Relaxed structures: Al0.8125Ga0.1875As0.3125P0.6875/ZnS0.25Se0.75 on GaAs0.6875P0.3125(110)

Each layer is strained to the substrate's lattice, and an alloy is one quasirandom cell.

Bulk ZnS0.25Se0.75, strained in its (110) plane (4 S, 12 Se and 16 Zn atoms), relaxed in r2SCAN+rVV10:
32
Lattice="7.897 0 0 0 11.168 0 0 0 7.8815" pbc="T T T"
Zn 0.066 0.003 1.046
S 1.965 4.172 0.999
Se 5.931 4.175 0.998
Zn 0.068 5.544 0.986
Zn 3.879 5.531 0.993
S 1.96 9.786 0.995
Se 5.935 9.799 0.993
Zn 3.881 11.114 0.989
S 0.033 1.378 2.946
Se 3.921 1.385 2.946
Zn 1.914 2.785 2.894
Se 0.032 6.999 2.943
Se 3.915 7 2.943
Zn 5.922 8.367 2.949
Zn 5.987 2.705 2.951
Zn 1.973 8.483 2.956
Zn 0.072 0.012 4.864
Se 1.967 4.165 4.914
Se 5.93 4.168 4.913
Zn 0.009 5.596 4.927
Zn 3.94 5.587 4.92
S 1.961 9.788 4.916
Se 5.934 9.798 4.918
Zn 3.875 11.129 4.921
Se 0.031 1.373 6.903
Se 3.918 1.378 6.904
Zn 5.926 2.758 6.9
Se 0.035 7 6.909
Se 3.915 7 6.91
Zn 5.93 8.376 6.903
Zn 1.968 8.496 6.896
Zn 1.971 2.841 6.96

A superlattice of the two layers (26 Al, 10 As, 6 Ga, 22 P, 8 S, 24 Se and 32 Zn atoms), relaxed in r2SCAN:
128
Lattice="7.897 0 0 0 11.168 0 0 0 31.2778" pbc="T T T"
As 1.975 4.246 1.007
As 5.921 4.249 0.975
Al 3.944 5.654 1.044
P 1.974 9.829 1
P 5.922 9.837 1.049
Al 0.003 5.648 1.075
Al 0.006 11.142 1.056
Al 3.941 11.143 1.088
P 0.008 1.446 2.907
P 3.939 1.444 2.95
Al 5.923 2.779 2.912
P 3.941 7.094 2.913
Al 1.973 8.447 2.925
Al 1.972 2.817 2.973
P 0.006 7.089 2.951
Al 5.922 8.437 2.958
Ga 7.896 0.018 4.806
Ga 3.905 5.655 4.804
Al 3.947 0.039 4.87
P 1.973 4.26 4.863
As 5.92 4.256 4.85
Ga 0.039 5.673 4.871
P 1.974 9.844 4.851
P 5.921 9.845 4.866
As 0.008 1.441 6.793
P 3.936 1.432 6.799
Al 5.875 2.813 6.807
Al 2.017 2.854 6.772
P 0.007 7.086 6.797
As 3.941 7.091 6.787
Al 1.93 8.49 6.801
Al 5.967 8.48 6.801
Al 3.94 0.044 8.739
Al 0.002 5.713 8.738
Al 0.005 0.017 8.783
As 1.969 4.256 8.771
As 5.925 4.258 8.766
Al 3.945 5.685 8.782
P 1.974 9.842 8.76
P 5.921 9.844 8.755
P 0.006 1.428 10.684
P 3.941 1.427 10.675
Al 1.969 2.796 10.735
Al 5.925 2.765 10.695
P 0.003 7.092 10.667
P 3.942 7.095 10.673
Al 1.975 8.446 10.689
Al 5.919 8.444 10.684
Ga 0.003 0.017 12.585
Al 3.942 0.045 12.606
P 1.972 4.264 12.612
As 5.92 4.262 12.623
Ga 0.044 5.678 12.582
Ga 3.899 5.66 12.556
P 1.976 9.84 12.625
P 5.918 9.84 12.609
P 3.916 1.449 14.513
Al 5.879 2.757 14.535
Al 2.007 2.851 14.515
P 0.026 7.043 14.518
Al 1.933 8.438 14.537
Al 5.966 8.368 14.465
As 0.022 1.439 14.563
As 3.925 7.037 14.56
Zn 3.874 0.004 16.337
Zn 0.067 5.594 16.337
Zn 3.877 5.535 16.432
Zn 0.069 0.009 16.487
S 1.957 4.114 16.466
Se 5.936 4.132 16.529
S 1.967 9.731 16.487
Se 5.926 9.75 16.47
Se 3.922 1.296 18.421
Zn 1.916 2.701 18.382
Se 0.034 6.918 18.416
Zn 5.921 8.283 18.434
S 0.035 1.295 18.462
Zn 5.99 2.614 18.463
Se 3.913 6.92 18.455
Zn 1.975 8.403 18.459
Se 1.969 4.093 20.395
Se 5.933 4.095 20.409
Zn 0.011 5.528 20.412
Zn 3.942 5.515 20.428
S 1.96 9.714 20.411
Se 5.934 9.721 20.401
Zn 0.072 11.107 20.371
Zn 3.874 11.056 20.41
Se 0.032 1.3 22.407
Se 3.921 1.303 22.4
Zn 5.928 2.684 22.395
Zn 1.973 2.768 22.446
Se 0.034 6.927 22.404
Se 3.918 6.929 22.417
Zn 5.93 8.309 22.397
Zn 1.968 8.424 22.392
S 1.97 4.102 24.368
Se 5.934 4.102 24.375
Zn 0.07 5.475 24.371
Zn 3.885 5.463 24.383
S 1.963 9.716 24.372
Se 5.936 9.72 24.382
Zn 3.885 11.047 24.377
Zn 0.066 11.098 24.43
S 0.041 1.31 26.33
Se 3.924 1.317 26.343
Zn 5.995 2.63 26.327
Zn 1.919 2.726 26.271
Se 0.039 6.918 26.347
Se 3.913 6.923 26.341
Zn 5.926 8.281 26.342
Zn 1.974 8.413 26.334
Zn 0.066 11.101 28.236
Se 1.966 4.089 28.299
Se 5.935 4.093 28.285
Zn 0.006 5.527 28.35
Zn 3.946 5.507 28.32
S 1.961 9.722 28.285
Se 5.938 9.719 28.311
Zn 3.885 11.046 28.31
Se 0.005 1.306 30.284
Se 3.944 1.306 30.319
Zn 5.925 2.796 30.349
Se 0.009 7.001 30.318
Se 3.941 6.998 30.284
Zn 1.973 8.528 30.339
Zn 1.972 2.795 30.377
Zn 5.925 8.484 30.437
